Relaxed surfaces of RuP4 (P21/c)

Miller indices refer to the conventional cell with roughly a = 4.7 Å, b = 4.7 Å, c = 7.1 Å, beta = 99.5°. A slab's termination, or an adsorbate's site, needn't be the most stable one. Unless it was free, the lattice is the bulk crystal's, which may come from another functional.

A (111) slab (32 P and 8 Ru atoms), relaxed in r2SCAN:
40
Lattice="6.6427 0 0 2.481 8.1596 0 0 0 24.2991" pbc="T T F"
P 2.786 5.87 7.209
P 2.178 0.211 7.377
P 4.379 2.813 7.354
P 6.409 5.681 7.822
Ru 6.58 3.466 7.905
P 2.44 3.876 8.017
Ru 7.872 7.342 8.129
P 0.344 1.057 8.218
P 3.867 0.999 8.529
P 4.472 6.444 8.453
P 6.111 4.085 10.046
P 3.029 3.979 10.182
P 0.973 1.172 10.327
P 7.882 6.812 10.283
Ru 3.29 1.693 10.727
Ru 4.56 5.75 10.723
P 5.674 2.18 11.02
P 7.882 4.727 11.198
P 6.057 7.543 11.212
P 3.021 7.445 11.384
P 2.772 2.404 12.915
P 6.38 2.306 13.087
P 4.555 5.122 13.101
P 6.762 7.669 13.279
Ru 7.876 4.1 13.576
Ru 2.504 8.156 13.572
P 2.34 0.517 13.972
P 4.554 3.037 14.016
P 2.765 5.87 14.118
P 6.325 5.764 14.253
P 6.088 0.691 15.77
P 1.322 3.405 15.846
P 2.969 0.633 16.082
Ru 4.564 2.507 16.17
P 3.354 5.973 16.283
Ru 5.856 6.383 16.394
P 6.028 4.169 16.477
P 1.135 1.478 16.922
P 8.057 7.036 16.945
P 3.008 3.98 17.09

A (100) slab (48 P and 12 Ru atoms), relaxed in r2SCAN with the first 24 atoms held:
60
Lattice="7.1225 0 0 0 9.3819 0 0 0 28.3363" pbc="T T F"
P 1.114 3.046 11.849
P 4.675 3.991 11.849
P 1.114 7.737 11.849
P 4.675 8.682 11.849
P 5.94 0.896 12.612
P 2.379 1.449 12.612
P 5.94 5.587 12.612
P 2.379 6.14 12.612
Ru 0.776 0 13.61
Ru 4.337 2.345 13.61
Ru 0.776 4.691 13.61
Ru 4.337 7.036 13.61
P 6.295 3.242 14.608
P 2.734 3.795 14.608
P 6.295 7.933 14.608
P 2.734 8.486 14.608
P 3.999 0.7 15.372
P 0.437 1.645 15.372
P 3.999 5.391 15.372
P 0.437 6.336 15.372
P 1.89 3.046 16.488
P 5.451 3.991 16.488
P 1.89 7.737 16.488
P 5.451 8.682 16.488
P 0.021 2.653 7.727
P 3.582 4.383 7.727
P 5.43 1.293 7.855
P 1.76 1.364 7.855
P 1.869 5.744 7.855
P 5.322 5.673 7.855
Ru 3.594 2.363 8.912
Ru 0.033 4.673 8.912
Ru 0.056 0.369 9.052
Ru 3.617 6.667 9.052
P 5.537 7.989 9.922
P 1.975 8.43 9.922
P 5.511 3.294 9.975
P 1.949 3.742 9.975
P 3.239 0.641 10.706
P 6.801 6.395 10.706
P 6.755 1.691 10.779
P 3.194 5.346 10.779
P 6.72 0.884 17.253
P 3.137 1.45 17.262
P 6.699 5.587 17.262
P 3.159 6.152 17.253
Ru 5.111 7.086 18.21
Ru 1.549 9.332 18.21
Ru 5.06 2.469 18.304
Ru 1.499 4.567 18.304
P 0.047 2.98 19.1
P 3.608 4.056 19.1
P 7.096 7.894 19.273
P 3.535 8.524 19.273
P 4.798 0.838 19.993
P 1.236 6.198 19.993
P 1.087 1.386 20.154
P 4.648 5.65 20.154
P 3.033 7.047 20.894
P 6.595 9.372 20.894

A (10-1) slab (24 P and 6 Ru atoms), relaxed in r2SCAN with the first 10 atoms held:
30
Lattice="4.691 0 0 0 7.8613 0 0 0 26.29" pbc="T T F"
P 1.645 7.063 11.413
P 3.991 1.563 11.756
P 1.449 3.867 12.495
Ru 0 5.75 12.635
P 3.242 7.633 12.776
P 0.7 2.077 13.514
P 3.046 4.438 13.858
P 0.896 6.742 14.596
Ru 2.345 0.764 14.737
P 3.795 2.647 14.877
P 1.298 1.477 7.304
P 4.625 3.259 7.474
P 1.433 6.04 8.236
P 3.168 1.913 8.521
Ru 4.615 0.055 8.605
P 0.833 4.164 9.296
P 2.998 6.537 9.654
P 0.888 1.01 10.386
Ru 2.37 2.915 10.568
P 3.818 4.739 10.627
P 1.671 4.953 15.586
P 3.982 7.337 15.949
P 1.451 1.751 16.714
Ru 0.051 3.601 16.863
P 3.234 5.534 16.967
P 0.595 7.837 17.776
P 3.027 2.525 18.073
P 1.381 4.266 18.649
Ru 2.147 6.466 18.731
P 3.527 0.488 19.071

A (10-2) slab (32 P and 8 Ru atoms), relaxed in r2SCAN:
40
Lattice="4.691 0 0 0 10.8217 0 0 0 25.3008" pbc="T T F"
P 0.981 0.121 7.213
P 1.365 5.531 7.213
P 0.848 3.435 7.504
P 1.497 8.845 7.504
Ru 2.409 1.83 8.228
Ru 4.628 7.241 8.228
P 4.021 0.131 8.655
P 3.015 5.542 8.655
P 3.836 3.503 8.886
P 3.2 8.914 8.886
P 1.475 1.979 10.256
P 0.871 7.39 10.256
P 1.648 5.322 10.496
P 0.697 10.733 10.496
Ru 0.036 3.676 11.111
Ru 2.309 9.086 11.111
P 3.064 1.985 11.749
P 3.972 7.395 11.749
P 3.242 5.339 11.98
P 3.794 10.75 11.98
P 0.897 3.827 13.321
P 1.449 9.238 13.321
P 1.627 1.771 13.552
P 0.718 7.182 13.552
Ru 4.655 0.08 14.19
Ru 2.382 5.491 14.19
P 3.994 3.844 14.805
P 3.043 9.255 14.805
P 3.216 1.777 15.044
P 3.82 7.187 15.044
P 0.855 0.253 16.415
P 1.49 5.664 16.415
P 0.669 3.625 16.646
P 1.676 9.036 16.646
Ru 2.282 1.926 17.073
Ru 0.063 7.336 17.073
P 3.843 0.321 17.797
P 3.194 5.732 17.797
P 3.71 3.635 18.088
P 3.326 9.046 18.088
